Relaxed structures from a DFT study of Cr(CO)6 adsorbed on Si(100)-(2×1), with one OH and one H on each dimer, and every OH on the same side of the row

They can include metastable forms and reference structures, such as a clean host or a free molecule. Learned potentials proposed many of the starting structures, and made any amorphous part.

A slab (C6CrH24O10Si56), relaxed in r2SCAN+rVV10 with the first 32 atoms held:
97
Lattice="10.8715 0 0 0 10.8715 0 0 0 32" pbc="T T F"
H 0.806 0.806 5.006
H 6.239 0.804 5
H 1.912 1.912 5.006
H 7.35 1.914 5
H 3.524 3.524 5.006
H 8.957 3.522 5
H 4.63 4.63 5.006
H 10.068 4.632 5
H 0.804 6.239 5
H 6.242 6.242 5.006
H 7.348 7.348 5.006
H 1.914 7.35 5
H 3.522 8.957 5
H 8.959 8.959 5.006
H 4.632 10.068 5
H 10.066 10.066 5.006
Si 0 0 5.928
Si 5.436 0 5.928
Si 2.718 2.718 5.928
Si 8.154 2.718 5.928
Si 0 5.436 5.928
Si 5.436 5.436 5.928
Si 2.718 8.154 5.928
Si 8.154 8.154 5.928
Si 4.077 1.359 7.287
Si 9.513 1.359 7.287
Si 1.359 4.077 7.287
Si 6.795 4.077 7.287
Si 4.077 6.795 7.287
Si 9.513 6.795 7.287
Si 1.359 9.513 7.287
Si 6.795 9.513 7.287
Si 8.14 0.017 8.642
Si 5.458 2.692 8.63
Si 10.853 2.739 8.646
Si 8.188 5.405 8.64
Si 2.691 5.461 8.645
Si 5.41 8.179 8.641
Si 2.729 10.859 8.645
Si 0.014 8.139 8.659
Si 1.366 1.378 9.941
Si 4.083 4.074 9.903
Si 6.807 6.795 9.897
Si 9.52 9.538 9.957
Si 6.788 1.346 10.056
Si 9.52 4.066 10.089
Si 1.343 6.782 10.092
Si 4.058 9.512 10.071
Si 2.758 2.718 11.25
Si 5.454 5.428 11.202
Si 8.162 8.131 11.236
Si 0.007 0.049 11.294
Si 8.131 2.707 11.456
Si 0.011 5.402 11.514
Si 2.691 8.164 11.475
Si 5.439 10.856 11.453
Si 4.056 1.423 12.718
Si 6.726 4.146 12.698
Si 4.141 6.709 12.655
Si 9.444 6.851 12.733
Si 6.788 9.36 12.694
Si 9.412 1.202 12.752
Si 1.509 4.006 12.756
Si 1.281 9.602 12.759
Si 4.965 3.223 13.94
Si 3.285 4.965 13.949
Si 7.63 5.934 13.92
Si 5.88 7.588 13.924
Si 10.335 8.66 13.941
Si 8.524 10.261 13.931
Si 2.343 0.445 13.99
O 10.151 1.95 14.047
Si 0.875 2.319 14.271
O 10.755 5.264 15.088
H 5.359 2.856 15.333
H 7.946 5.552 15.331
H 10.693 8.306 15.349
H 2.831 10.842 15.32
O 2.883 5.484 15.481
O 5.304 7.912 15.454
O 8.026 10.699 15.456
H 1.009 2.776 15.682
H 3.464 6.179 15.817
H 8.531 0.53 15.876
H 5.892 8.39 16.049
C 10.747 5.488 16.209
O 8.375 7.765 17.475
O 1.884 8.017 17.615
C 9.244 7.057 17.704
C 1.085 7.221 17.791
Cr 10.666 5.854 18.048
C 9.431 4.43 18.226
O 8.698 3.557 18.3
C 1.219 4.631 18.347
O 2.072 3.895 18.522
C 10.562 6.234 19.906
O 10.495 6.464 21.023

A slab (C6CrH24O10Si56), relaxed in r2SCAN+rVV10 with the first 32 atoms held:
97
Lattice="10.8715 0 0 0 10.8715 0 0 0 32" pbc="T T F"
H 0.806 0.806 5.006
H 6.239 0.804 5
H 1.912 1.912 5.006
H 7.35 1.914 5
H 3.524 3.524 5.006
H 8.957 3.522 5
H 4.63 4.63 5.006
H 10.068 4.632 5
H 0.804 6.239 5
H 6.242 6.242 5.006
H 7.348 7.348 5.006
H 1.914 7.35 5
H 3.522 8.957 5
H 8.959 8.959 5.006
H 4.632 10.068 5
H 10.066 10.066 5.006
Si 0 0 5.928
Si 5.436 0 5.928
Si 2.718 2.718 5.928
Si 8.154 2.718 5.928
Si 0 5.436 5.928
Si 5.436 5.436 5.928
Si 2.718 8.154 5.928
Si 8.154 8.154 5.928
Si 4.077 1.359 7.287
Si 9.513 1.359 7.287
Si 1.359 4.077 7.287
Si 6.795 4.077 7.287
Si 4.077 6.795 7.287
Si 9.513 6.795 7.287
Si 1.359 9.513 7.287
Si 6.795 9.513 7.287
Si 8.129 0.021 8.644
Si 5.453 2.689 8.643
Si 10.851 2.742 8.644
Si 8.18 5.421 8.644
Si 2.694 5.456 8.643
Si 0.017 8.127 8.643
Si 5.415 8.179 8.644
Si 2.746 10.856 8.644
Si 1.368 1.369 9.923
Si 4.066 4.064 9.921
Si 6.804 6.808 9.923
Si 9.501 9.503 9.922
Si 6.787 1.35 10.081
Si 9.518 4.083 10.078
Si 1.353 6.789 10.078
Si 4.085 9.521 10.081
Si 5.461 5.409 11.204
Si 0.024 10.845 11.21
Si 2.709 2.724 11.274
Si 8.147 8.163 11.277
Si 8.155 2.713 11.454
Si 0.004 5.432 11.494
Si 2.723 8.152 11.454
Si 5.443 10.864 11.507
Si 4.161 6.704 12.647
Si 9.59 1.265 12.655
Si 4.007 1.427 12.745
Si 6.736 4.135 12.712
Si 9.445 6.862 12.739
Si 1.294 9.566 12.716
Si 1.418 4.013 12.785
Si 6.863 9.446 12.801
Si 2.199 0.495 13.93
Si 0.46 2.175 13.937
Si 4.929 3.243 13.924
Si 3.238 4.974 13.947
Si 7.654 5.92 13.94
Si 5.912 7.594 13.937
Si 10.377 8.655 13.947
Si 8.694 10.398 13.967
H 2.524 0.112 15.341
H 5.311 2.904 15.328
H 8.003 5.543 15.343
H 10.764 8.295 15.344
O 8.355 0.067 15.506
O 10.699 2.424 15.463
O 2.854 5.486 15.479
O 5.322 7.835 15.482
O 5.405 10.8 15.598
H 8.959 0.76 15.804
H 3.407 6.203 15.81
H 5.519 8.694 15.864
H 0.427 2.811 16.109
C 5.179 0.415 16.61
O 2.503 2.726 17.021
C 3.363 2.143 17.5
O 6.745 3.402 17.879
C 5.99 2.56 18.026
Cr 4.755 1.138 18.293
C 3.544 10.578 18.556
O 2.817 9.709 18.703
C 6.148 0.108 19.07
O 6.988 10.359 19.527
C 4.298 1.838 20
O 4.017 2.254 21.024

A slab (C6CrH24O10Si56), relaxed in r2SCAN+rVV10 with the first 32 atoms held:
97
Lattice="10.8715 0 0 0 10.8715 0 0 0 32" pbc="T T F"
H 0.806 0.806 5.006
H 6.239 0.804 5
H 1.912 1.912 5.006
H 7.35 1.914 5
H 3.524 3.524 5.006
H 8.957 3.522 5
H 4.63 4.63 5.006
H 10.068 4.632 5
H 0.804 6.239 5
H 6.242 6.242 5.006
H 7.348 7.348 5.006
H 1.914 7.35 5
H 3.522 8.957 5
H 8.959 8.959 5.006
H 4.632 10.068 5
H 10.066 10.066 5.006
Si 0 0 5.928
Si 5.436 0 5.928
Si 2.718 2.718 5.928
Si 8.154 2.718 5.928
Si 0 5.436 5.928
Si 5.436 5.436 5.928
Si 2.718 8.154 5.928
Si 8.154 8.154 5.928
Si 4.077 1.359 7.287
Si 9.513 1.359 7.287
Si 1.359 4.077 7.287
Si 6.795 4.077 7.287
Si 4.077 6.795 7.287
Si 9.513 6.795 7.287
Si 1.359 9.513 7.287
Si 6.795 9.513 7.287
Si 8.14 0.018 8.641
Si 5.457 2.694 8.629
Si 10.853 2.74 8.647
Si 8.188 5.405 8.641
Si 2.691 5.462 8.645
Si 5.41 8.178 8.641
Si 2.728 10.86 8.647
Si 0.015 8.139 8.658
Si 1.362 1.377 9.945
Si 4.082 4.075 9.903
Si 6.807 6.794 9.897
Si 9.521 9.539 9.954
Si 6.788 1.349 10.052
Si 9.521 4.066 10.091
Si 1.344 6.784 10.093
Si 4.056 9.511 10.07
Si 2.756 2.721 11.249
Si 5.451 5.43 11.205
Si 8.169 8.128 11.231
Si -0.001 0.049 11.298
Si 5.439 10.856 11.446
Si 8.13 2.707 11.454
Si 0.011 5.407 11.516
Si 2.691 8.164 11.48
Si 4.059 1.423 12.713
Si 6.728 4.149 12.696
Si 4.141 6.71 12.665
Si 9.448 6.856 12.738
Si 6.798 9.363 12.678
Si 9.404 1.204 12.76
Si 1.514 4.017 12.755
Si 1.276 9.601 12.761
Si 4.972 3.218 13.936
Si 7.631 5.938 13.918
Si 5.886 7.603 13.916
Si 8.519 10.261 13.941
Si 2.343 0.446 13.982
O 10.152 1.969 14.038
Si 3.294 4.958 13.956
Si 10.333 8.663 13.956
Si 0.879 2.321 14.252
H 5.365 2.849 15.329
O 10.803 5.426 15.255
H 7.954 5.554 15.324
H 2.826 10.854 15.319
O 5.323 7.966 15.443
H 10.688 8.314 15.365
O 2.895 5.437 15.5
O 7.986 10.659 15.463
H 1.02 2.779 15.661
H 8.478 0.467 15.937
H 3.477 6.114 15.864
H 5.872 8.548 15.978
C 10.673 5.159 16.358
O 9.243 2.062 17.226
C 9.692 3.05 17.592
O 2.343 3.45 18.233
C 1.302 3.912 18.196
Cr 10.436 4.686 18.17
C 8.718 5.485 18.187
O 7.686 5.975 18.215
C 0.328 6.347 18.682
O 0.793 7.349 18.969
C 10.198 4.18 19.983
O 10.05 3.869 21.071

A slab (C6CrH24O10Si56), relaxed in r2SCAN+rVV10 with the first 32 atoms held:
97
Lattice="10.8715 0 0 0 10.8715 0 0 0 32" pbc="T T F"
H 0.806 0.806 5.006
H 6.239 0.804 5
H 1.912 1.912 5.006
H 7.35 1.914 5
H 3.524 3.524 5.006
H 8.957 3.522 5
H 4.63 4.63 5.006
H 10.068 4.632 5
H 0.804 6.239 5
H 6.242 6.242 5.006
H 7.348 7.348 5.006
H 1.914 7.35 5
H 3.522 8.957 5
H 8.959 8.959 5.006
H 4.632 10.068 5
H 10.066 10.066 5.006
Si 0 0 5.928
Si 5.436 0 5.928
Si 2.718 2.718 5.928
Si 8.154 2.718 5.928
Si 0 5.436 5.928
Si 5.436 5.436 5.928
Si 2.718 8.154 5.928
Si 8.154 8.154 5.928
Si 4.077 1.359 7.287
Si 9.513 1.359 7.287
Si 1.359 4.077 7.287
Si 6.795 4.077 7.287
Si 4.077 6.795 7.287
Si 9.513 6.795 7.287
Si 1.359 9.513 7.287
Si 6.795 9.513 7.287
Si 8.139 0.017 8.642
Si 5.457 2.693 8.63
Si 10.852 2.74 8.646
Si 8.188 5.406 8.64
Si 2.691 5.461 8.645
Si 5.409 8.179 8.641
Si 2.73 10.86 8.645
Si 0.013 8.139 8.66
Si 1.367 1.38 9.94
Si 4.082 4.074 9.903
Si 6.807 6.796 9.897
Si 9.519 9.538 9.958
Si 6.788 1.346 10.056
Si 9.52 4.067 10.089
Si 1.343 6.782 10.093
Si 4.058 9.513 10.07
Si 5.453 5.429 11.202
Si 8.161 8.132 11.239
Si 0.008 0.051 11.291
Si 2.756 2.72 11.251
Si 8.13 2.708 11.454
Si 0.011 5.403 11.515
Si 2.692 8.165 11.475
Si 5.438 10.857 11.454
Si 9.414 1.204 12.747
Si 4.055 1.425 12.719
Si 6.724 4.146 12.697
Si 4.141 6.71 12.655
Si 9.444 6.851 12.734
Si 6.787 9.361 12.698
Si 1.508 4.008 12.759
Si 1.282 9.605 12.756
Si 4.963 3.225 13.94
Si 7.63 5.932 13.92
Si 5.88 7.587 13.926
Si 10.334 8.665 13.936
Si 8.525 10.267 13.928
Si 2.342 0.446 13.991
O 10.15 1.951 14.045
Si 3.284 4.969 13.951
Si 0.873 2.32 14.273
O 10.757 5.262 15.131
H 5.359 2.858 15.333
H 7.943 5.545 15.329
H 10.694 8.314 15.342
H 2.831 10.842 15.319
O 2.885 5.492 15.483
O 5.305 7.905 15.458
O 8.041 10.72 15.453
H 1.005 2.775 15.685
H 8.54 0.569 15.849
H 3.472 6.181 15.818
H 5.903 8.361 16.059
C 10.719 5.549 16.237
O 8.291 7.864 17.318
C 9.166 7.185 17.605
O 1.804 8.181 17.568
C 1.008 7.385 17.756
Cr 10.592 6.022 18.051
C 9.354 4.61 18.294
O 8.614 3.748 18.414
C 1.143 4.827 18.452
O 1.997 4.108 18.685
C 10.442 6.514 19.88
O 10.349 6.813 20.977

A slab (C6CrH24O10Si56), relaxed in r2SCAN+rVV10 with the first 32 atoms held:
97
Lattice="10.8715 0 0 0 10.8715 0 0 0 32" pbc="T T F"
H 0.806 0.806 5.006
H 6.239 0.804 5
H 1.912 1.912 5.006
H 7.35 1.914 5
H 3.524 3.524 5.006
H 8.957 3.522 5
H 4.63 4.63 5.006
H 10.068 4.632 5
H 0.804 6.239 5
H 6.242 6.242 5.006
H 7.348 7.348 5.006
H 1.914 7.35 5
H 3.522 8.957 5
H 8.959 8.959 5.006
H 4.632 10.068 5
H 10.066 10.066 5.006
Si 0 0 5.928
Si 5.436 0 5.928
Si 2.718 2.718 5.928
Si 8.154 2.718 5.928
Si 0 5.436 5.928
Si 5.436 5.436 5.928
Si 2.718 8.154 5.928
Si 8.154 8.154 5.928
Si 4.077 1.359 7.287
Si 9.513 1.359 7.287
Si 1.359 4.077 7.287
Si 6.795 4.077 7.287
Si 4.077 6.795 7.287
Si 9.513 6.795 7.287
Si 1.359 9.513 7.287
Si 6.795 9.513 7.287
Si 8.14 0.017 8.641
Si 5.458 2.693 8.629
Si 10.853 2.74 8.647
Si 8.188 5.405 8.641
Si 2.691 5.461 8.645
Si 5.41 8.178 8.641
Si 2.728 10.859 8.647
Si 0.015 8.139 8.658
Si 1.363 1.377 9.944
Si 4.083 4.075 9.902
Si 6.807 6.796 9.899
Si 9.521 9.538 9.954
Si 6.788 1.348 10.052
Si 9.521 4.067 10.091
Si 1.344 6.783 10.092
Si 4.057 9.511 10.071
Si 2.757 2.72 11.248
Si 5.452 5.429 11.205
Si 8.168 8.13 11.234
Si 0.001 0.048 11.297
Si 5.44 10.856 11.448
Si 8.13 2.707 11.453
Si 0.01 5.408 11.516
Si 2.691 8.163 11.479
Si 4.059 1.423 12.713
Si 6.729 4.148 12.697
Si 4.143 6.71 12.663
Si 9.447 6.857 12.738
Si 6.797 9.365 12.686
Si 9.406 1.204 12.755
Si 1.514 4.017 12.754
Si 1.276 9.6 12.761
Si 4.972 3.217 13.935
Si 7.633 5.936 13.92
Si 5.886 7.6 13.92
Si 8.522 10.265 13.942
Si 2.343 0.446 13.981
O 10.152 1.968 14.036
Si 3.295 4.958 13.953
Si 10.334 8.664 13.957
Si 0.879 2.321 14.249
O 10.827 5.434 15.223
H 5.364 2.848 15.329
H 7.958 5.553 15.327
H 2.824 10.856 15.319
O 5.315 7.951 15.446
H 10.691 8.314 15.365
O 2.9 5.444 15.496
O 8.002 10.681 15.464
H 1.019 2.776 15.658
H 8.495 0.499 15.921
H 3.487 6.119 15.856
H 5.864 8.52 15.995
C 10.742 5.182 16.334
O 9.253 2.152 17.282
C 9.743 3.127 17.63
O 2.425 3.407 18.146
C 1.4 3.905 18.136
Cr 10.564 4.744 18.159
C 8.883 5.617 18.215
O 7.877 6.156 18.257
C 0.544 6.379 18.607
O 1.063 7.365 18.857
C 10.378 4.287 19.991
O 10.266 4.011 21.093

A slab (C6CrH24O10Si56), relaxed in r2SCAN+rVV10 with the first 32 atoms held:
97
Lattice="10.8715 0 0 0 10.8715 0 0 0 32" pbc="T T F"
H 0.806 0.806 5.006
H 6.239 0.804 5
H 1.912 1.912 5.006
H 7.35 1.914 5
H 3.524 3.524 5.006
H 8.957 3.522 5
H 4.63 4.63 5.006
H 10.068 4.632 5
H 0.804 6.239 5
H 6.242 6.242 5.006
H 7.348 7.348 5.006
H 1.914 7.35 5
H 3.522 8.957 5
H 8.959 8.959 5.006
H 4.632 10.068 5
H 10.066 10.066 5.006
Si 0 0 5.928
Si 5.436 0 5.928
Si 2.718 2.718 5.928
Si 8.154 2.718 5.928
Si 0 5.436 5.928
Si 5.436 5.436 5.928
Si 2.718 8.154 5.928
Si 8.154 8.154 5.928
Si 4.077 1.359 7.287
Si 9.513 1.359 7.287
Si 1.359 4.077 7.287
Si 6.795 4.077 7.287
Si 4.077 6.795 7.287
Si 9.513 6.795 7.287
Si 1.359 9.513 7.287
Si 6.795 9.513 7.287
Si 8.14 0.017 8.641
Si 5.457 2.693 8.629
Si 10.853 2.739 8.647
Si 8.188 5.405 8.641
Si 2.691 5.461 8.645
Si 5.41 8.178 8.641
Si 2.728 10.859 8.647
Si 0.015 8.139 8.659
Si 1.363 1.378 9.945
Si 4.083 4.075 9.903
Si 6.808 6.795 9.898
Si 9.521 9.538 9.955
Si 6.788 1.348 10.053
Si 9.521 4.067 10.091
Si 1.344 6.783 10.093
Si 4.057 9.511 10.071
Si 2.757 2.721 11.249
Si 5.453 5.429 11.205
Si 8.168 8.128 11.234
Si 0.001 0.049 11.298
Si 5.44 10.856 11.447
Si 8.13 2.707 11.454
Si 0.01 5.407 11.516
Si 2.691 8.163 11.479
Si 4.059 1.423 12.713
Si 6.729 4.148 12.698
Si 4.142 6.709 12.662
Si 9.448 6.856 12.74
Si 6.797 9.364 12.684
Si 9.405 1.203 12.758
Si 1.514 4.018 12.755
Si 1.276 9.6 12.761
Si 4.972 3.217 13.936
Si 7.633 5.936 13.922
Si 5.885 7.599 13.918
Si 8.521 10.263 13.942
Si 2.344 0.445 13.981
O 10.153 1.968 14.037
Si 3.296 4.958 13.955
Si 10.334 8.663 13.956
Si 0.879 2.32 14.25
H 5.364 2.848 15.33
O 10.816 5.429 15.254
H 7.956 5.553 15.329
H 2.826 10.854 15.318
O 5.315 7.955 15.444
H 10.69 8.315 15.366
O 2.902 5.443 15.499
O 7.995 10.669 15.465
H 1.021 2.777 15.658
H 8.492 0.477 15.933
H 3.484 6.125 15.855
H 5.863 8.53 15.988
C 10.724 5.161 16.36
O 9.274 2.088 17.262
C 9.748 3.068 17.62
O 2.42 3.397 18.166
C 1.388 3.88 18.155
Cr 10.538 4.69 18.178
C 8.84 5.528 18.239
O 7.821 6.043 18.288
C 0.483 6.333 18.666
O 0.98 7.323 18.94
C 10.345 4.192 19.999
O 10.226 3.888 21.093

A slab (C6CrH24O10Si56), relaxed in r2SCAN+rVV10 with the first 32 atoms held:
97
Lattice="10.8715 0 0 0 10.8715 0 0 0 32" pbc="T T F"
H 0.806 0.806 5.006
H 6.239 0.804 5
H 1.912 1.912 5.006
H 7.35 1.914 5
H 3.524 3.524 5.006
H 8.957 3.522 5
H 4.63 4.63 5.006
H 10.068 4.632 5
H 0.804 6.239 5
H 6.242 6.242 5.006
H 7.348 7.348 5.006
H 1.914 7.35 5
H 3.522 8.957 5
H 8.959 8.959 5.006
H 4.632 10.068 5
H 10.066 10.066 5.006
Si 0 0 5.928
Si 5.436 0 5.928
Si 2.718 2.718 5.928
Si 8.154 2.718 5.928
Si 0 5.436 5.928
Si 5.436 5.436 5.928
Si 2.718 8.154 5.928
Si 8.154 8.154 5.928
Si 4.077 1.359 7.287
Si 9.513 1.359 7.287
Si 1.359 4.077 7.287
Si 6.795 4.077 7.287
Si 4.077 6.795 7.287
Si 9.513 6.795 7.287
Si 1.359 9.513 7.287
Si 6.795 9.513 7.287
Si 8.15 0.016 8.641
Si 5.444 2.71 8.641
Si 10.848 2.74 8.645
Si 8.182 5.4 8.64
Si 2.7 5.451 8.648
Si 0.024 8.146 8.65
Si 5.409 8.176 8.641
Si 2.729 10.851 8.644
Si 1.344 1.356 9.932
Si 6.789 6.776 9.898
Si 6.8 1.363 10.033
Si 4.064 4.073 9.956
Si 9.54 9.539 9.957
Si 9.517 4.066 10.09
Si 1.362 6.796 10.069
Si 4.059 9.51 10.072
Si 8.182 8.11 11.192
Si 0.003 0.057 11.329
Si 2.711 2.674 11.268
Si 5.432 5.451 11.261
Si 5.456 0.003 11.412
Si 8.123 2.709 11.463
Si 0.017 5.437 11.47
Si 2.706 8.148 11.486
Si 6.83 9.37 12.604
Si 4.071 1.423 12.699
Si 1.518 4.074 12.704
Si 6.731 4.155 12.723
Si 9.45 6.849 12.714
Si 9.406 1.218 12.784
Si 4.165 6.762 12.765
Si 1.279 9.574 12.759
Si 4.964 3.216 13.947
Si 7.658 5.942 13.939
Si 8.52 10.237 13.922
O 10.134 2.029 14.029
Si 3.293 4.959 13.97
Si 5.965 7.674 13.956
Si 10.335 8.639 13.951
Si 2.789 10.865 14.043
Si 0.475 2.999 14.489
H 3.756 9.87 14.582
H 5.329 2.828 15.342
H 8.044 5.571 15.333
H 10.651 8.252 15.357
O 7.86 10.492 15.423
O 1.483 2.049 15.45
H 10.829 3.98 15.464
O 2.828 5.219 15.531
O 5.602 8.202 15.481
C 2.069 0.875 15.584
H 6.149 8.935 15.797
H 2.751 6.122 15.856
H 8.443 10.807 16.123
O 2.393 8.028 16.402
C 2.319 9.134 16.718
O 5.277 0.074 17.119
C 4.137 0.063 17.224
C 0.373 0.072 17.335
O 10.1 0.164 17.252
Cr 2.244 0.021 17.371
C 2.25 1.763 18.134
O 2.247 2.807 18.594
C 2.299 10.148 19.119
O 2.307 9.713 20.176

A slab (H24O4Si56), relaxed in r2SCAN+rVV10 with the first 32 atoms held:
84
Lattice="10.8715 0 0 0 10.8715 0 0 0 28" pbc="T T F"
H 0.806 0.806 5.006
H 6.239 0.804 5
H 1.912 1.912 5.006
H 7.35 1.914 5
H 3.524 3.524 5.006
H 8.957 3.522 5
H 4.63 4.63 5.006
H 10.068 4.632 5
H 0.804 6.239 5
H 6.242 6.242 5.006
H 7.348 7.348 5.006
H 1.914 7.35 5
H 3.522 8.957 5
H 8.959 8.959 5.006
H 4.632 10.068 5
H 10.066 10.066 5.006
Si 0 0 5.928
Si 5.436 0 5.928
Si 2.718 2.718 5.928
Si 8.154 2.718 5.928
Si 0 5.436 5.928
Si 5.436 5.436 5.928
Si 2.718 8.154 5.928
Si 8.154 8.154 5.928
Si 4.077 1.359 7.287
Si 9.513 1.359 7.287
Si 1.359 4.077 7.287
Si 6.795 4.077 7.287
Si 4.077 6.795 7.287
Si 9.513 6.795 7.287
Si 1.359 9.513 7.287
Si 6.795 9.513 7.287
Si 8.139 0.018 8.642
Si 5.455 2.696 8.632
Si 10.852 2.739 8.646
Si 8.187 5.403 8.639
Si 2.692 5.463 8.647
Si 5.41 8.178 8.641
Si 2.729 10.858 8.645
Si 0.017 8.139 8.657
Si 1.363 1.374 9.939
Si 4.082 4.077 9.91
Si 6.806 6.791 9.897
Si 9.524 9.537 9.952
Si 6.786 1.349 10.054
Si 9.518 4.064 10.088
Si 1.349 6.79 10.095
Si 4.057 9.512 10.071
Si 2.751 2.715 11.247
Si 5.453 5.433 11.215
Si 8.174 8.122 11.226
Si 0.004 0.048 11.296
Si 5.435 10.858 11.449
Si 8.127 2.707 11.457
Si 0.01 5.407 11.504
Si 2.696 8.171 11.489
Si 4.053 1.428 12.719
Si 1.498 4.01 12.743
Si 6.732 4.152 12.707
Si 4.145 6.714 12.677
Si 9.454 6.85 12.733
Si 6.797 9.354 12.667
Si 9.404 1.197 12.752
Si 1.282 9.614 12.77
Si 4.963 3.228 13.936
Si 3.27 4.958 13.943
Si 7.65 5.933 13.934
Si 5.9 7.601 13.926
Si 8.523 10.245 13.921
Si 2.332 0.474 13.999
O 10.138 1.951 14.043
Si 10.345 8.652 13.952
Si 0.851 2.35 14.278
H 2.822 0 15.329
H 5.346 2.857 15.332
H 8.006 5.556 15.335
O 5.361 8.006 15.449
H 10.693 8.288 15.358
O 7.989 10.657 15.445
O 2.803 5.421 15.466
H 0.958 2.842 15.678
H 8.505 0.46 15.899
H 3.344 6.105 15.874
H 5.899 8.638 15.937
